Relaxed structures: amorphous Ti80Nb14Pb6 oxide

A learned potential made each cell by melting and quenching, and DFT then relaxed it at 0 K.

A cell of the glass, with its volume free (Nb4O66Pb2Ti27), relaxed in r2SCAN+rVV10:
99
Lattice="10.4435 0 0 0 10.4435 0 0 0 10.4435" pbc="T T T"
O 8.672 8.096 0.024
O 6.062 9.195 0.11
O 2.056 3.248 0.18
O 7.044 3.571 0.44
O 4.41 4.604 0.372
O 9.977 3.566 0.674
O 6.241 6.438 0.683
Ti 2.588 8.733 0.739
Ti 4.993 0.258 0.785
O 3.911 1.789 0.916
Ti 9.976 7.888 1.228
O 1.174 5.563 1.25
O 3.489 7.02 1.292
O 1.744 0.175 1.534
O 8.627 1.467 1.642
Ti 5.54 7.748 1.759
O 4.255 9.322 1.788
O 6.329 0.885 1.871
Ti 3.97 3.427 1.87
Ti 7.196 2.814 2.112
Ti 10.157 4.754 2.237
O 9.373 6.497 2.261
O 1.385 8.184 2.295
O 9.607 9.405 2.326
O 6.996 8.597 2.494
O 5.553 3.464 2.655
O 8.517 4.032 2.712
Ti 2.109 6.426 2.702
Ti 7.83 10.211 2.663
O 3.064 4.796 2.856
Nb 0.924 10.113 3.184
O 5.305 6.729 3.328
O 3.187 2.404 3.39
O 0.538 3.429 3.366
O 10.427 1.057 3.802
O 0.874 5.748 3.894
O 7.65 2.326 4.109
Pb 7.72 6.26 4.077
O 2.781 10.105 4.055
O 2.915 7.347 4.25
O 5.403 0.616 4.315
Ti 9.467 2.783 4.378
Ti 2.175 3.806 4.402
O 7.859 10.336 4.414
Ti 3.74 1.176 4.71
Ti 4.404 6.317 4.864
O 0.811 9.158 5.013
O 9.202 4.467 5.22
O 3.749 4.644 5.225
O 9.459 7.27 5.216
Ti 6.66 1.381 5.39
O 2.31 2.21 5.62
Nb 2.558 8.772 5.685
Ti 0.138 6.027 5.794
O 6.828 7.864 5.808
O 5.006 2.356 5.949
O 1.263 4.337 6.001
O 9.802 2.238 6.121
O 5.772 5.593 6.187
Pb 9.106 9.355 6.197
O 4.195 7.595 6.265
O 3.679 10.38 6.291
O 1.538 7.094 6.56
O 7.313 3.083 6.657
Ti 4.979 3.983 6.811
O 6.965 0.605 7.075
Ti 9.131 3.687 7.078
Ti 1.925 3.022 7.259
Nb 5.966 7.365 7.295
O 9.557 5.561 7.381
O 2.192 9.214 7.648
O 3.366 3.936 7.686
O 10.126 8.009 8.099
O 5.141 9.027 8.054
Ti 3.763 0.004 8.171
O 7.531 8.386 8.166
Ti 6.923 2.128 8.309
O 2.552 1.487 8.435
O 0.462 3.511 8.362
O 5.742 3.573 8.547
O 7.17 5.951 8.545
Ti 1.484 7.685 8.464
O 4.794 6.082 8.745
O 8.523 2.989 8.787
Nb 8.824 6.889 8.928
Ti 6.679 9.813 9
O 5.326 0.867 9.11
O 1.859 5.816 9.071
O 7.839 0.779 9.534
O 3.153 7.88 9.531
Ti 3.478 6.077 9.948
O 0.29 1.146 10.048
Ti 0.764 4.432 9.96
Ti 6.119 4.965 9.982
O 9.758 5.779 10.027
O 3.22 10.205 10.044
O 0.912 8.285 10.33
Ti 2.113 1.408 10.365
Ti 9.183 1.936 10.378

A cell of the glass, with its volume free (Nb6O69Pb2Ti26), relaxed in r2SCAN+rVV10:
103
Lattice="10.6288 0 0 0 10.6288 0 0 0 10.6288" pbc="T T T"
O 2.876 3.004 0.138
O 3.36 6.551 0.065
Ti 5.309 0.027 0.338
O 8.28 8.12 0.311
Ti 9.927 3.155 0.487
Ti 3.401 4.731 0.698
O 6.929 1.073 0.827
O 1.477 5.234 0.821
Ti 4.308 7.844 1.008
Ti 2.197 1.564 1.13
O 2.223 10.364 1.086
O 5.889 9.193 1.317
O 0.594 2.31 1.4
O 7.227 5.563 1.355
Ti 7.042 7.564 1.494
O 9.974 10.067 1.545
O 4.45 1.264 1.576
O 9.674 4.674 1.624
Ti 8.51 0.643 1.693
Nb 0.872 9.025 1.766
O 8.785 2.339 2.223
O 0.156 7.283 2.185
O 2.942 8.21 2.23
Nb 7.751 4.015 2.371
O 3.743 4.417 2.419
Ti 0.606 5.487 2.372
O 5.294 7.065 2.409
O 6.14 3.176 2.698
O 2.503 1.869 2.981
Ti 4.451 2.361 3.064
O 7.763 10.507 3.235
O 7.599 7.493 3.259
O 0.715 4.065 3.624
O 1.179 9.408 3.55
O 2.086 6.203 3.717
O 8.354 4.466 4.061
Ti 2.551 8.002 4.073
O 5.166 1.163 4.25
Ti 6.03 7.079 4.23
Ti 3.678 5.242 4.333
O 5.524 5.238 4.33
Ti 1.728 2.587 4.548
O 3.477 3.379 4.667
O 4.125 7.232 4.657
Nb 6.684 0.169 4.767
O 10.341 2.15 4.774
Pb 9.384 8.452 4.891
O 5.966 8.949 4.921
Ti 10 4.184 5.117
O 3.299 9.553 5.18
O 7.598 1.804 5.261
O 10.348 5.963 5.404
O 2.093 1.162 5.643
O 1.341 8.136 5.723
O 7.05 6.57 5.915
O 10.489 10.467 5.859
Ti 9.335 1.466 6.109
O 1.126 3.744 6.129
Pb 6.719 3.81 6.062
O 8.145 10.224 6.101
O 3.293 5.424 6.281
Nb 1.643 10.099 6.288
O 9.05 3.491 6.503
Ti 4.593 9.265 6.46
O 5.787 10.612 6.789
Ti 0.53 6.786 6.865
O 4.809 7.644 7.36
O 9.755 7.69 7.37
O 0.129 1.801 7.581
Ti 6.562 6.804 7.602
O 3.258 9.904 7.68
Ti 3.684 6.054 7.835
O 2.969 2.636 7.943
Ti 7.43 10.218 7.9
Nb 1.259 3.531 7.992
O 8.338 1.329 8.093
O 0.557 5.361 8.054
O 2.18 7.25 8.173
O 7.23 8.417 8.177
O 0.934 9.905 8.161
O 5.462 5.385 8.251
O 5.947 2.608 8.78
Ti 10.252 0.62 8.946
O 7.822 6.087 8.908
O 9.138 9.735 8.938
O 2.7 4.858 9.022
Ti 8.918 7.771 9.245
Ti 4.147 2.682 9.307
O 6.44 0.115 9.396
Nb 2.413 9.963 9.537
O 0.139 3.457 9.585
Ti 7.379 1.898 9.69
Ti 1.466 6.463 9.739
O 3.901 0.901 9.78
O 1.261 0.894 9.888
O 10.343 6.851 9.893
Ti 6.551 5.271 10.147
O 4.12 9.183 10.272
O 1.519 8.458 10.421
O 9.248 1.371 10.47
O 5.015 4.213 10.505
O 5.869 6.909 10.55
O 7.817 3.547 10.597

A cell of the glass, with its volume free (Nb4O66Pb2Ti27), relaxed in r2SCAN+rVV10:
99
Lattice="10.6178 0 0 0 10.6178 0 0 0 10.6178" pbc="T T T"
O 1.478 6.902 0.209
Ti 1.168 2.861 0.346
O 9.689 6.506 0.526
O 2.73 10.425 0.549
O 8.61 2.81 0.698
Ti 1.719 8.817 0.865
O 5.14 3.891 0.952
O 0.357 1.408 1.102
O 7.422 8.079 1.138
Ti 0.693 5.608 1.289
O 5.24 9.281 1.338
Ti 4.228 0.364 1.727
O 1.725 3.911 1.765
O 7.462 5.148 1.845
Ti 8.477 6.724 1.77
O 3.48 2.036 1.869
O 8.612 10.455 1.899
O 5.182 6.551 2.012
O 2.883 7.941 1.984
Ti 6.967 9.663 2.222
Ti 10.22 0.464 2.413
Ti 8.503 3.498 2.36
O 0.885 9.623 2.423
O 5.943 0.716 2.501
O 9.79 4.899 2.62
Nb 5.651 4.867 2.69
Ti 4.435 8.1 2.77
O 1.132 6.232 3.006
O 9.2 7.834 3.037
O 6.815 3.127 3.134
O 3.506 10.082 3.176
O 9.562 2.131 3.262
Ti 2.767 2.983 3.283
O 3.963 4.345 3.37
O 1.405 1.322 3.636
O 6.327 8.774 3.697
Ti 1.868 10.159 4.103
Ti 6.281 1.496 4.277
Ti 0.267 5.312 4.304
O 6.311 5.617 4.33
O 1.305 3.657 4.419
O 7.622 0.375 4.484
O 4.075 7.531 4.506
Ti 9.931 8.217 4.594
O 10.277 10.421 4.568
O 3.889 2.123 4.669
Ti 0.093 2.274 4.839
O 1.266 8.414 4.794
O 9.508 4.006 5.049
O 9.954 6.571 5.279
O 5.302 0.174 5.36
Ti 6.559 9.355 5.529
Ti 2.626 7.405 5.587
O 8.463 8.816 5.563
O 6.768 2.665 5.674
O 1.738 5.782 5.716
O 2.823 10.228 5.68
Ti 9.065 0.006 6.038
Ti 5.811 6.114 5.977
O 9.275 1.852 6.13
O 1.208 1.546 6.229
Ti 8.236 3.463 6.235
Nb 3.713 1.154 6.296
O 4.197 5.551 6.42
O 6.034 7.889 6.429
O 7.06 5.018 6.926
O 7.311 10.494 7.045
O 3.125 2.929 7.142
Ti 2.573 4.708 7.066
O 2.814 7.931 7.271
O 0.855 3.896 7.492
O 10.071 10.162 7.46
O 5.098 1.318 7.632
Ti 1.38 2.226 7.899
O 2.678 0.535 8.201
O 8.487 3.294 8.165
O 0.246 7.765 8.431
Ti 6.429 0.478 8.556
Ti 6.739 4.183 8.642
O 2.473 5.6 8.633
Ti 1.997 7.33 8.824
O 4.897 4.18 8.85
Pb 9.641 5.676 8.865
O 5.388 9.65 8.933
O 8.189 8.129 9.056
Nb 9.633 9.208 9.061
O 0.024 1.964 9.239
O 8.299 0.353 9.454
O 6.601 2.392 9.477
Ti 3.626 10.288 9.459
Ti 8.838 2.093 9.655
O 7.338 5.395 9.7
O 2.653 2.753 9.83
O 2.981 8.556 9.79
Pb 6.032 7.513 9.987
Nb 4.583 2.893 10.181
O 4.785 0.949 10.425
O 0.225 4.333 10.481
O 0.086 9.347 10.566

A cell of the glass, with its volume free (Nb6O69Pb2Ti26), relaxed in r2SCAN+rVV10:
103
Lattice="10.8959 0 0 0 10.8959 0 0 0 10.8959" pbc="T T T"
Ti 6.274 6.248 0.119
Ti 2.576 9.46 0.09
Ti 0.151 2.012 0.291
O 9.903 3.466 0.322
Ti 10.656 9.879 0.321
O 10.379 6.219 0.393
O 7.899 5.368 1.006
Ti 3.566 6.607 1.083
O 9.326 8.891 1.104
O 2.952 0.076 1.258
Ti 4.639 0.843 1.321
Ti 0.694 4.816 1.262
Ti 8.875 7.024 1.281
O 0.16 0.522 1.445
O 1.166 9.177 1.356
Ti 7.531 9.863 1.417
O 4.861 2.649 1.646
O 1.161 3.043 1.556
O 2.314 5.468 1.626
O 7 7.802 1.615
O 5.89 10.486 1.635
O 5.286 5.91 1.701
O 8.401 0.569 1.862
O 3.806 7.917 2.245
Ti 1.543 10.634 2.771
O 9.324 6.93 3.019
O 0.144 4.802 3.101
Ti 5.636 7.209 3.171
O 4.595 0.961 3.4
O 8.229 9.556 3.371
Nb 9.386 0.515 3.499
O 1.862 1.354 3.476
O 10.156 2.187 3.456
Nb 4.53 2.995 3.535
O 1.421 7.179 3.515
Ti 1.004 2.947 3.602
O 2.854 3.822 3.65
O 2.834 9.693 3.739
O 5.603 9.016 3.763
O 10.877 10.321 3.773
O 5.988 4.017 3.897
Ti 10.855 6.394 4.086
Ti 2.976 7.864 4.239
O 4.304 6.571 4.311
O 7.054 6.775 4.345
Ti 8.314 8.177 4.492
Nb 4.667 10.375 4.655
O 8.569 0.761 5.242
O 10.036 7.915 5.201
O 0.781 3.148 5.447
O 4.414 2.615 5.508
O 4.134 8.792 5.748
O 5.869 0.285 5.834
Pb 6.868 4.787 5.813
O 0.427 5.922 5.827
O 3.17 0.199 5.942
O 1.967 7.919 5.897
O 8.984 3.884 5.951
Pb 2.6 4.674 5.995
O 7.686 9.061 5.975
Ti 7.607 10.765 6.505
Ti 0.238 7.578 6.735
Nb 10.294 3.018 6.883
Ti 2.833 9.436 6.886
Ti 4.089 1.639 6.987
O 0.162 1.165 7.323
O 0.857 9.423 7.31
O 2.689 2.595 7.582
O 9.337 7.385 7.694
O 8.994 10.376 7.902
O 0.308 4.167 8.048
O 5.323 2.671 8.125
O 4.163 10.785 8.107
O 6.822 0.586 8.19
O 8.943 2.278 8.152
O 3.37 8.256 8.23
O 3.078 5.191 8.296
O 0.91 6.85 8.445
O 6.505 8.86 8.353
Ti 10.868 10.666 8.362
Nb 8.393 8.476 8.845
Ti 2.909 6.806 9.09
Ti 2.347 3.549 9.175
O 9 5.014 9.202
Ti 8.24 1.081 9.288
Ti 10.751 5.61 9.345
Nb 5.525 10.207 9.276
O 10.077 8.99 9.627
Ti 5.465 2.9 9.847
O 1.325 2.148 9.893
O 1.376 10.191 9.876
O 9.993 0.628 10.09
O 6.367 4.631 10.083
O 3.756 3.439 10.243
O 1.285 4.845 10.239
O 7.763 7.28 10.157
O 4.592 6.578 10.262
O 5.179 1.053 10.397
O 7.437 2.391 10.358
O 7.476 10.184 10.362
O 4.423 9.379 10.523
Ti 8.267 4.112 10.563
O 2.374 7.547 10.749
